Relaxed structures from a DFT study of these cases:
- an O vacancy with added N near the interface of amorphous HfO2 on amorphous InGa3Zn2O8
- an O vacancy near the interface of amorphous HfO2 on amorphous InGa3Zn2O8

They can include metastable forms and reference structures, such as a clean host or a free molecule. Learned potentials proposed many of the starting structures, and made any amorphous part.

A periodic cell (Ga30Hf40In10NO159Zn20, charge +2, net moment 1 μB), relaxed in r2SCAN:
260
Lattice="11 0 0 0 11 0 0 0 25.96" pbc="T T T"
O 6.322 8.408 0.02
Ga 0.893 4.853 0.225
O 0.619 1.314 0.371
Ga 1.839 9.353 0.579
O 4.54 5.747 0.749
O 4.316 10.99 0.67
O 0.555 8.063 0.859
O 3.482 8.465 0.933
Zn 4.795 1.891 0.981
O 10.305 5.847 0.982
In 9.709 2.47 1.079
O 7.744 9.956 1.35
Zn 7.322 0.857 1.742
O 1.851 5.541 1.717
O 7.212 5.88 1.713
Zn 7.11 7.986 1.792
In 9.822 9.821 1.857
Zn 5.734 4.581 2.032
O 1.061 10.37 1.974
Ga 1.406 1.309 2.097
O 3.164 2.029 2.146
Ga 4.541 9.788 2.106
O 6.241 2.643 2.179
Ga 0.529 6.812 2.316
O 0.617 3.071 2.35
In 3.503 6.786 2.447
O 9.064 7.799 2.384
O 9.39 0.882 2.459
Zn 2.618 3.841 2.645
O 8.951 3.756 2.625
Ga 8.908 5.655 2.557
O 5.282 8.095 2.868
O 5.814 0.074 2.959
O 1.738 7.9 3.203
O 4.247 4.844 3.323
O 3.405 10.232 3.508
O 10.595 5.842 3.604
Zn 4.144 1.089 3.669
Zn 7.524 2.956 3.67
Ga 1.587 9.73 3.749
Ga 0.118 4.089 3.831
O 1.183 0.823 4.053
O 10.245 9.702 4.087
O 8.142 6.095 4.317
In 10.078 0.844 4.497
In 9.018 7.988 4.53
Ga 6.746 10.685 4.475
O 1.849 4.251 4.612
Ga 5.473 7.864 4.725
O 3.565 6.869 4.764
O 7.084 8.931 4.775
O 7.987 1.084 4.856
O 10.274 2.985 5.046
Ga 3.497 5.005 5.049
O 3.768 2.247 5.112
O 6.708 3.624 5.268
O 1.602 9.328 5.592
Ga 7.29 5.296 5.694
In 1.935 1.652 5.841
O 5.899 6.471 5.849
O 5.797 0.375 5.902
Ga 2.721 7.975 5.96
Zn 5.054 3.034 6.243
O 4.492 8.762 6.244
O 9.674 7.959 6.512
Zn 10.915 9.43 6.521
O 10.854 0.477 6.583
Ga 7.379 1.347 6.636
Ga 10.369 3.492 6.796
O 3.763 4.585 6.874
Ga 4.598 10.486 6.96
O 2.932 0.262 7.173
O 1.131 2.957 7.277
O 10.784 5.196 7.284
Zn 1.724 5.108 7.423
O 8.131 5.308 7.372
O 2.023 7.098 7.399
Zn 5.497 7.41 7.457
O 6.263 2.418 7.629
O 9.031 2.454 7.563
Ga 9.537 6.53 7.631
O 8.238 10.909 7.558
Ga 9.835 0.739 8.127
O 7.078 7.913 8.469
Ga 1.985 10.443 8.532
O 5.576 10.473 8.524
O 0.25 9.717 8.562
Ga 7.268 9.714 8.608
In 7.646 3.7 8.77
Ga 4.201 4.665 8.881
O 4.455 6.718 8.919
Zn 1.757 2.583 9.005
O 3.786 2.826 9.12
O 3.194 9.159 9.071
Zn 5.433 1.51 9.215
Ga 2.68 7.271 9.151
O 2.404 5.292 9.433
O 9.878 7.094 9.415
O 5.976 4.746 9.487
O 1.883 0.723 9.821
O 9.933 1.091 9.931
Ga 10.916 8.561 9.977
O 7.09 2.139 10.163
In 6.288 6.745 10.15
O 8.167 10.076 10.217
O 8.706 4.343 10.531
O 1.418 7.617 10.505
Ga 4.232 9.847 10.462
O 4.637 0.571 10.707
O 1.216 3.082 10.799
Ga 8.249 0.909 10.871
Ga 9.564 5.925 10.894
Zn 0.445 0.404 11.033
O 5.692 8.775 10.982
In 3.268 2.025 11.157
Ga 1.904 4.862 11.261
N 8.087 6.996 11.493
O 0.055 9.514 11.636
O 3.545 4.038 11.657
O 0.075 5.276 11.666
Ga 7.235 9.434 11.682
Zn 7.44 3.444 11.797
O 5.222 6.394 11.895
O 3.277 9.153 11.998
In 10.496 2.987 12.171
O 7.007 0.054 12.378
O 8.659 1.938 12.397
O 8.108 7.963 12.424
Ga 1.451 8.082 12.411
Ga 4.854 4.817 12.606
Zn 4.842 8.049 12.706
O 2.205 6.325 12.816
O 0.344 1.084 12.876
O 3.191 1.149 13.007
O 6.147 3.639 13.155
O 1.218 3.652 13.437
O 10.8 7.455 13.391
Zn 10.413 10.359 13.37
Zn 3.205 10.286 13.553
O 9.604 4.268 13.692
Hf 0.256 5.496 13.831
Hf 7.314 0.913 14.166
Hf 1.889 1.979 14.236
O 2.133 8.564 14.216
O 4.295 5.205 14.36
O 8.847 10.719 14.54
O 4.931 7.967 14.632
Hf 3.152 6.822 14.745
Zn 9.726 7.833 14.949
O 5.664 1.83 15.084
O 0.194 10.307 15.143
O 6.186 10.453 15.229
O 8.579 2.159 15.315
Hf 5.318 3.768 15.302
O 1.635 5.607 15.332
O 2.938 10.926 15.368
O 3.154 2.906 15.552
O 10.084 5.883 15.601
Hf 8.912 4.16 15.685
O 7.039 4.886 15.665
O 0.7 1.769 15.866
O 8.135 8.064 15.984
Hf 9.95 0.748 16.053
Hf 6.179 8.633 16.215
Hf 1.575 9.37 16.177
Hf 4.691 0.471 16.344
O 2.672 7.555 16.633
O 10.944 8.019 16.723
O 10.998 3.973 16.966
Hf 0.664 6.082 17.069
Hf 1.876 2.925 17.228
O 5.285 3.917 17.276
O 4.668 9.595 17.262
O 5.499 7.066 17.419
O 9.889 10.335 17.535
O 8.455 4.242 17.67
O 6.001 1.038 17.772
O 9.596 1.79 17.845
O 3.51 1.691 17.886
Hf 6.781 5.452 17.88
Hf 8.98 8.473 17.859
O 2.115 10.076 17.916
O 2.173 4.79 18.022
O 7.223 9.473 18.039
Hf 3.697 7.987 18.416
O 1.06 1.728 18.695
O 8.167 6.76 18.672
Hf 10.075 3.588 18.839
Hf 5.273 2.699 18.927
O 10.752 5.704 18.875
O 1.713 7.493 19.057
Hf 10.208 0.431 19.224
Hf 2.706 0.422 19.385
Hf 6.591 10.954 19.416
O 6.169 4.595 19.576
O 3.914 6.344 19.62
O 10.112 8.333 19.569
O 7.002 2.018 19.868
Hf 1.814 5.583 19.936
O 3.596 9.381 19.969
O 4.683 0.899 20.069
O 8.512 10.727 20.138
O 8.873 4.458 20.221
O 0.842 10.669 20.202
O 0.743 3.888 20.319
Hf 9.46 6.41 20.445
O 9.887 2.043 20.464
O 4.143 3.398 20.468
Hf 0.878 8.681 20.56
O 6.259 9.78 21.076
O 2.368 1.553 21.173
Hf 4.767 5.277 21.218
Hf 7.635 3.271 21.316
O 0.404 6.705 21.301
O 8.099 7.647 21.333
Hf 0.574 2.303 21.54
O 2.703 5.587 21.748
Hf 4.436 9.021 21.863
Hf 8.214 9.584 21.883
O 5.339 7.16 22.01
O 10.341 9.402 21.998
Hf 4.203 1.983 22.061
O 6.646 4.877 22.068
O 2.34 8.405 22.061
O 9.142 5.64 22.439
O 6.225 2.134 22.522
O 4.216 10.933 22.537
O 4.246 3.963 22.934
O 8.702 2.817 22.978
Hf 7.283 6.649 22.959
O 0.487 3.479 23.146
Hf 1.685 6.751 23.091
O 0.467 0.933 23.25
O 7.31 8.667 23.548
O 8.751 10.752 23.528
Hf 10.749 10.146 23.802
Hf 9.67 4.385 23.912
O 0.426 8.195 24.009
O 4.304 8.898 24.021
O 3.197 1.703 24.057
Hf 7.118 2.187 24.415
O 3.149 6.351 24.415
O 0.362 5.782 24.528
O 5.843 5.962 24.499
Hf 3.95 10.836 24.57
O 6.098 0.291 24.677
Hf 1.287 2.189 24.678
O 8.57 6.476 24.716
Hf 4.163 4.481 24.814
O 1.935 10.28 24.974
O 8.086 3.871 25.155
Hf 7.55 9.972 25.18
O 5.455 3.006 25.426
Hf 10.245 7.344 25.41
Hf 4.687 7.456 25.37
O 2.361 3.822 25.52
O 9.656 9.394 25.535
O 10.71 3.504 25.551
Zn 7.256 5.462 25.82
O 8.21 1.242 25.902

A periodic cell (Ga30Hf40In10NO159Zn20, charge +2, net moment 1 μB), relaxed in r2SCAN:
260
Lattice="11 0 0 0 11 0 0 0 25.96" pbc="T T T"
O 6.329 8.405 0.006
Ga 0.887 4.868 0.219
O 0.609 1.33 0.382
Ga 1.83 9.353 0.573
O 4.528 5.753 0.737
O 4.325 10.991 0.668
O 0.606 8.008 0.81
O 3.479 8.472 0.93
Zn 4.768 1.9 0.98
O 10.282 5.849 0.976
In 9.695 2.478 1.085
O 7.709 9.97 1.351
O 1.834 5.531 1.721
O 7.2 5.892 1.711
Zn 7.286 0.865 1.754
Zn 7.101 7.989 1.792
In 9.786 9.843 1.869
Zn 5.73 4.585 2.039
O 1.008 10.356 1.955
Ga 1.378 1.31 2.116
Ga 4.535 9.787 2.111
O 3.138 2.03 2.151
O 6.212 2.632 2.163
Ga 0.496 6.801 2.307
O 0.591 3.066 2.392
In 3.474 6.794 2.437
O 9.07 7.818 2.375
O 9.351 0.891 2.474
O 8.886 3.739 2.6
Ga 8.887 5.626 2.563
Zn 2.603 3.844 2.671
O 5.275 8.095 2.861
O 5.786 0.072 3.011
O 1.686 7.893 3.207
O 4.243 4.856 3.317
O 3.356 10.215 3.477
O 10.562 5.824 3.598
Zn 4.087 1.064 3.672
Zn 7.493 2.928 3.669
Ga 1.535 9.72 3.738
Ga 0.144 4.097 3.886
O 1.156 0.795 4.051
O 10.232 9.703 4.105
O 8.116 6.092 4.316
In 10.05 0.854 4.508
In 9.008 7.978 4.525
Ga 6.712 10.672 4.528
O 1.864 4.34 4.614
O 3.551 6.909 4.742
Ga 5.464 7.844 4.722
O 7.071 8.91 4.784
O 7.964 1.061 4.914
O 10.239 2.987 5.051
Ga 3.529 5.05 5.051
O 3.695 2.157 5.156
O 6.61 3.635 5.193
O 1.603 9.361 5.598
Ga 7.266 5.255 5.681
O 5.849 6.409 5.819
In 1.91 1.457 5.924
O 5.816 0.294 6.016
Ga 2.708 7.993 5.967
Zn 5.025 2.97 6.202
O 4.49 8.722 6.267
O 9.674 7.933 6.509
Zn 10.906 9.418 6.515
O 10.854 0.469 6.581
Ga 7.411 1.271 6.726
Ga 10.365 3.413 6.823
O 3.736 4.599 6.874
Ga 4.637 10.389 7.081
O 10.8 5.136 7.247
O 2.975 0.189 7.289
O 1.136 2.89 7.273
O 8.161 5.19 7.328
Zn 1.729 5.103 7.355
O 2.002 7.108 7.398
Zn 5.419 7.303 7.447
O 6.251 2.411 7.584
O 9.06 2.361 7.632
Ga 9.534 6.456 7.575
O 8.285 10.818 7.607
Ga 9.882 0.626 8.217
O 7.077 7.728 8.372
Ga 7.409 9.5 8.575
O 0.172 9.827 8.593
O 5.68 10.275 8.62
Ga 1.981 10.397 8.645
In 7.646 3.65 8.829
Ga 4.183 4.695 8.863
Zn 1.753 2.601 9.011
O 4.4 6.713 8.957
O 3.774 2.856 9.126
O 3.223 9.132 9.101
Zn 5.434 1.508 9.166
Ga 2.584 7.289 9.186
O 9.891 7 9.341
O 5.973 4.739 9.438
O 2.364 5.322 9.461
O 1.872 0.738 9.866
O 7.133 1.97 9.969
Ga 10.569 8.692 9.998
O 8.649 9.461 10.044
O 9.907 1.019 10.059
In 6.3 6.708 10.132
Ga 4.439 9.814 10.39
O 1.24 7.767 10.456
O 8.779 4.249 10.588
O 4.685 0.578 10.667
O 1.246 3.089 10.816
Ga 9.641 5.865 10.788
Ga 8.282 1.129 10.999
O 5.929 8.788 10.972
Zn 0.49 0.384 11.114
In 3.306 2.014 11.131
Ga 1.939 4.875 11.271
N 8.121 6.817 11.513
Ga 7.592 9.286 11.551
O 3.545 4.012 11.721
O 0.103 5.257 11.672
O 0.001 9.552 11.73
O 5.203 6.423 11.869
O 3.469 9.159 11.935
In 10.551 3 12.151
O 7.444 10.934 12.237
Zn 7.869 3.993 12.39
Ga 1.366 8.098 12.35
O 8.61 2.108 12.536
O 8.136 7.76 12.477
Ga 4.868 4.847 12.594
Zn 4.996 8.111 12.693
O 2.174 6.341 12.76
O 0.307 1.119 12.923
O 3.163 1.143 12.972
O 6.201 3.766 13.218
O 10.789 7.467 13.399
Zn 10.391 10.373 13.418
O 1.129 3.646 13.523
Zn 3.246 10.273 13.477
O 9.453 4.402 13.617
Hf 0.236 5.526 13.816
Hf 7.391 0.961 14.112
O 2.131 8.614 14.115
Hf 1.898 1.96 14.248
O 4.275 5.232 14.35
O 4.955 7.973 14.621
O 8.843 10.749 14.612
Hf 3.153 6.872 14.669
O 5.725 1.871 15.029
Zn 9.727 7.839 14.957
O 6.178 10.477 15.142
O 0.198 10.339 15.165
O 8.596 2.192 15.312
Hf 5.319 3.805 15.291
O 1.631 5.676 15.297
O 2.958 10.947 15.32
O 3.186 2.902 15.536
O 10.089 5.883 15.598
Hf 8.921 4.185 15.747
O 7.053 4.922 15.692
O 0.73 1.771 15.895
O 8.139 8.085 15.977
Hf 9.964 0.776 16.088
Hf 1.615 9.407 16.143
Hf 6.184 8.672 16.187
Hf 4.722 0.512 16.287
O 2.703 7.603 16.577
O 10.955 8.04 16.701
O 10.997 3.989 16.959
Hf 0.681 6.112 17.058
Hf 1.893 2.943 17.228
O 4.679 9.641 17.221
O 5.29 3.944 17.271
O 5.508 7.111 17.419
O 9.895 10.359 17.553
O 6.006 1.064 17.743
O 8.454 4.262 17.694
O 3.517 1.717 17.875
O 9.598 1.816 17.863
Hf 6.772 5.489 17.882
Hf 8.984 8.497 17.852
O 2.128 10.105 17.887
O 2.18 4.818 18.002
O 7.231 9.505 18.023
Hf 3.706 8.014 18.388
O 1.07 1.764 18.696
O 8.172 6.784 18.666
Hf 5.278 2.723 18.917
Hf 10.101 3.61 18.857
O 10.758 5.722 18.863
O 1.715 7.513 19.019
Hf 10.207 0.449 19.245
Hf 2.717 0.444 19.368
Hf 6.59 10.978 19.403
O 6.166 4.624 19.572
O 3.913 6.37 19.607
O 10.115 8.351 19.56
O 7.006 2.04 19.855
Hf 1.823 5.611 19.923
O 3.604 9.398 19.946
O 4.691 0.915 20.051
O 8.508 10.752 20.138
O 8.883 4.472 20.222
O 0.857 10.682 20.179
O 0.758 3.913 20.317
Hf 9.464 6.427 20.44
O 9.904 2.064 20.479
O 4.148 3.413 20.46
Hf 0.883 8.698 20.546
O 6.261 9.797 21.062
O 2.376 1.566 21.165
Hf 4.768 5.296 21.213
Hf 7.637 3.285 21.318
O 0.411 6.724 21.282
O 8.104 7.663 21.327
Hf 0.591 2.328 21.55
O 2.705 5.607 21.737
Hf 4.437 9.037 21.853
Hf 8.212 9.599 21.879
O 5.343 7.176 22
O 2.341 8.42 22.046
O 10.345 9.436 21.978
Hf 4.207 2 22.06
O 6.647 4.89 22.063
O 9.148 5.655 22.432
O 6.228 2.146 22.513
O 4.215 10.947 22.53
O 4.244 3.978 22.926
O 8.698 2.834 22.981
Hf 7.286 6.661 22.956
Hf 1.681 6.766 23.085
O 0.469 0.948 23.247
O 0.49 3.497 23.153
O 7.318 8.678 23.543
O 8.754 10.76 23.529
Hf 10.747 10.162 23.796
Hf 9.661 4.404 23.921
O 0.404 8.206 23.983
O 4.303 8.909 24.012
O 3.193 1.713 24.053
Hf 7.113 2.196 24.417
O 3.146 6.365 24.402
O 0.359 5.795 24.523
O 5.84 5.972 24.49
Hf 3.949 10.845 24.566
O 6.092 0.296 24.663
Hf 1.283 2.199 24.688
O 8.57 6.464 24.707
Hf 4.159 4.492 24.812
O 1.931 10.292 24.972
O 8.079 3.875 25.161
Hf 7.545 9.986 25.182
O 5.444 3.01 25.416
Hf 10.24 7.359 25.405
Hf 4.684 7.466 25.367
O 2.355 3.835 25.513
O 9.657 9.404 25.548
O 10.704 3.513 25.555
Zn 7.246 5.47 25.82
O 8.198 1.24 25.899

A periodic cell (Ga30Hf40In10NO159Zn20, net moment 1 μB), relaxed in r2SCAN:
260
Lattice="11 0 0 0 11 0 0 0 25.96" pbc="T T T"
O 6.316 8.383 0.006
Ga 0.886 4.841 0.197
O 0.635 1.318 0.362
Ga 1.831 9.345 0.553
O 4.532 5.738 0.731
O 4.294 10.984 0.652
O 0.571 8.028 0.804
O 10.292 5.829 0.944
O 3.472 8.456 0.909
Zn 4.781 1.884 0.99
In 9.732 2.447 1.085
O 7.711 9.958 1.328
Zn 7.295 0.856 1.719
O 1.849 5.506 1.681
O 7.192 5.868 1.721
Zn 7.097 7.974 1.793
In 9.796 9.82 1.833
O 1.041 10.358 1.928
Ga 1.403 1.295 2.115
O 6.239 2.619 2.135
Zn 5.731 4.57 2.103
Ga 4.516 9.777 2.091
O 3.16 2.022 2.163
Ga 0.52 6.772 2.269
O 9.053 7.779 2.344
O 0.592 3.037 2.362
O 9.346 0.871 2.466
In 3.479 6.769 2.462
O 8.909 3.732 2.559
Ga 8.899 5.619 2.555
Zn 2.639 3.834 2.689
O 5.248 8.082 2.853
O 5.778 0.062 2.97
O 1.715 7.865 3.153
O 4.243 4.897 3.363
O 3.35 10.172 3.469
Zn 7.571 2.869 3.639
O 10.599 5.801 3.558
Zn 4.058 1.013 3.703
Ga 1.508 9.677 3.725
Ga 0.16 4.067 3.87
O 1.174 0.772 4.047
O 10.3 9.662 3.986
O 8.189 6.057 4.322
In 10.086 0.81 4.51
O 1.894 4.266 4.546
In 9.068 7.963 4.502
Ga 6.762 10.683 4.463
Ga 5.475 7.895 4.704
O 7.117 8.917 4.682
O 3.482 6.898 4.849
O 8.02 1.03 4.919
O 10.239 2.975 5.028
O 6.588 3.607 5.066
Ga 3.458 5.051 5.141
O 3.673 2.022 5.231
Ga 7.226 5.202 5.604
O 1.606 9.333 5.577
O 5.916 6.47 5.739
O 5.857 0.309 5.93
In 1.888 1.325 5.995
Zn 5.064 2.926 6.145
Ga 2.756 8.041 6.074
O 4.564 8.729 6.284
O 9.743 7.93 6.461
O 10.83 0.383 6.565
Zn 0.005 9.368 6.679
Ga 7.456 1.182 6.765
Ga 10.414 3.439 6.798
O 4.061 4.554 6.814
Ga 4.719 10.426 7.039
O 10.536 5.197 7.234
O 3.017 0.067 7.348
O 1.055 2.734 7.299
O 7.944 5.178 7.333
Zn 5.648 7.307 7.411
O 6.296 2.387 7.542
O 9.089 2.368 7.595
Ga 9.106 6.636 7.612
O 2.042 7.457 7.664
O 8.332 10.793 7.711
Ga 9.914 0.688 8.23
Zn 0.95 5.908 8.188
O 7.412 7.698 8.203
O 5.764 10.41 8.526
O 0.395 9.841 8.644
Ga 4.223 4.695 8.725
In 7.657 3.597 8.827
Ga 7.438 9.486 8.802
O 4.545 6.725 8.875
Ga 2.189 10.386 8.854
Zn 1.776 2.671 8.996
Zn 5.507 1.482 9.126
O 3.767 2.901 9.117
O 10.205 6.911 9.191
Ga 2.844 7.443 9.398
O 5.968 4.671 9.525
O 2.384 5.504 9.533
O 3.442 9.224 9.536
O 7.27 1.836 9.873
O 1.963 0.804 9.958
Ga 10.691 8.713 9.982
O 9.997 1.061 10.08
In 6.343 6.666 10.146
O 8.932 9.43 10.057
O 6.402 8.895 10.45
O 8.875 4.148 10.595
O 1.335 7.86 10.571
O 4.849 0.713 10.742
Ga 9.63 5.858 10.68
Ga 4.837 9.903 10.654
O 1.234 3.188 10.769
Ga 8.327 0.972 11
In 3.374 2.071 11.134
N 8.236 6.988 11.116
Zn 0.556 0.403 11.169
Ga 1.915 4.921 11.322
Ga 7.935 8.882 11.646
O 3.536 4.075 11.734
O 0.059 5.322 11.655
O 0.033 9.592 11.825
O 5.197 6.62 11.89
In 10.464 3.041 12.004
O 7.713 10.707 12.218
Zn 7.822 3.931 12.354
O 4.456 9.339 12.357
O 8.461 2.061 12.527
Ga 4.847 5 12.539
Ga 1.13 8.072 12.464
O 2.082 6.35 12.783
O 2.959 1.06 12.888
O 0.146 1.218 12.909
O 6.151 3.894 13.167
Zn 5.668 8.061 13.16
O 7.577 8.199 13.33
O 10.599 7.436 13.405
Zn 10.299 10.416 13.436
O 1.097 3.671 13.462
O 9.414 4.373 13.585
Zn 3.421 10.268 13.57
Hf 0.178 5.517 13.813
O 2.114 8.655 14.021
Hf 7.415 0.848 14.059
Hf 1.791 1.971 14.183
O 4.227 5.261 14.317
Zn 8.983 7.592 14.502
Hf 3.131 6.919 14.645
O 8.823 10.685 14.742
O 5.73 1.867 14.911
O 4.899 7.896 14.936
O 0.266 10.481 15.111
Hf 5.295 3.81 15.206
O 6.136 10.459 15.198
O 8.577 2.162 15.281
O 1.594 5.712 15.285
O 3.014 10.877 15.382
O 3.173 2.862 15.474
O 7.036 4.924 15.646
O 10.012 5.885 15.562
Hf 8.884 4.158 15.722
O 0.7 1.846 15.881
Hf 9.957 0.804 16.098
O 8.022 7.864 16.137
Hf 1.534 9.409 16.143
Hf 4.731 0.573 16.263
Hf 6.182 8.722 16.344
O 2.674 7.647 16.568
O 10.951 8.05 16.763
O 10.96 4.005 16.946
Hf 0.616 6.126 17.013
Hf 1.891 2.962 17.189
O 5.278 3.965 17.201
O 4.732 9.757 17.437
O 9.969 10.365 17.548
O 5.475 7.181 17.587
O 6.045 1.15 17.701
O 8.43 4.272 17.675
Hf 6.774 5.551 17.842
Hf 9.083 8.465 17.799
O 3.515 1.755 17.858
O 9.562 1.819 17.875
O 2.103 10.085 17.885
O 2.147 4.836 17.975
O 7.344 9.576 18.002
Hf 3.654 8.069 18.391
O 1.066 1.776 18.662
O 8.192 6.793 18.695
Hf 10.082 3.624 18.838
Hf 5.281 2.765 18.865
O 10.742 5.736 18.858
O 1.681 7.538 19.029
Hf 10.172 0.445 19.252
Hf 2.704 0.456 19.335
Hf 6.567 10.992 19.343
O 6.119 4.688 19.505
O 3.845 6.399 19.628
O 10.109 8.375 19.58
O 6.984 2.07 19.848
Hf 1.796 5.632 19.897
O 4.683 0.914 20.004
O 3.473 9.417 20.002
O 8.865 4.48 20.21
O 0.832 10.719 20.188
O 8.471 10.796 20.156
O 0.745 3.916 20.298
O 4.164 3.412 20.444
Hf 9.45 6.442 20.429
O 9.891 2.082 20.472
Hf 0.903 8.723 20.544
O 6.226 9.772 20.995
O 2.386 1.571 21.142
Hf 4.743 5.304 21.179
Hf 7.646 3.277 21.312
O 0.4 6.739 21.276
O 8.089 7.661 21.336
Hf 0.594 2.325 21.517
O 2.673 5.578 21.729
Hf 4.419 9.034 21.847
Hf 8.177 9.6 21.851
Hf 4.216 1.998 22.032
O 6.634 4.886 22.019
O 5.322 7.169 21.994
O 10.319 9.443 21.966
O 2.325 8.413 22.081
O 9.126 5.644 22.433
O 6.233 2.134 22.51
O 4.236 10.945 22.517
O 4.244 3.968 22.911
Hf 7.261 6.651 22.948
O 8.703 2.808 22.972
O 0.483 3.483 23.127
Hf 1.664 6.746 23.069
O 0.455 0.934 23.222
O 7.262 8.681 23.517
O 8.724 10.747 23.513
Hf 10.723 10.151 23.775
Hf 9.655 4.386 23.902
O 3.184 1.699 24.022
O 0.375 8.191 23.966
O 4.299 8.904 24.006
Hf 7.111 2.188 24.411
O 3.133 6.354 24.394
O 0.341 5.778 24.504
O 5.825 5.957 24.475
Hf 3.939 10.84 24.552
O 6.085 0.289 24.674
Hf 1.279 2.18 24.659
O 8.534 6.496 24.708
Hf 4.16 4.478 24.799
O 1.925 10.273 24.942
O 8.049 3.896 25.113
Hf 7.527 9.961 25.163
O 5.432 2.989 25.4
Hf 10.225 7.343 25.391
Hf 4.663 7.45 25.363
O 10.694 3.49 25.529
O 2.349 3.817 25.477
O 9.638 9.396 25.524
Zn 7.226 5.471 25.826
O 8.216 1.246 25.881
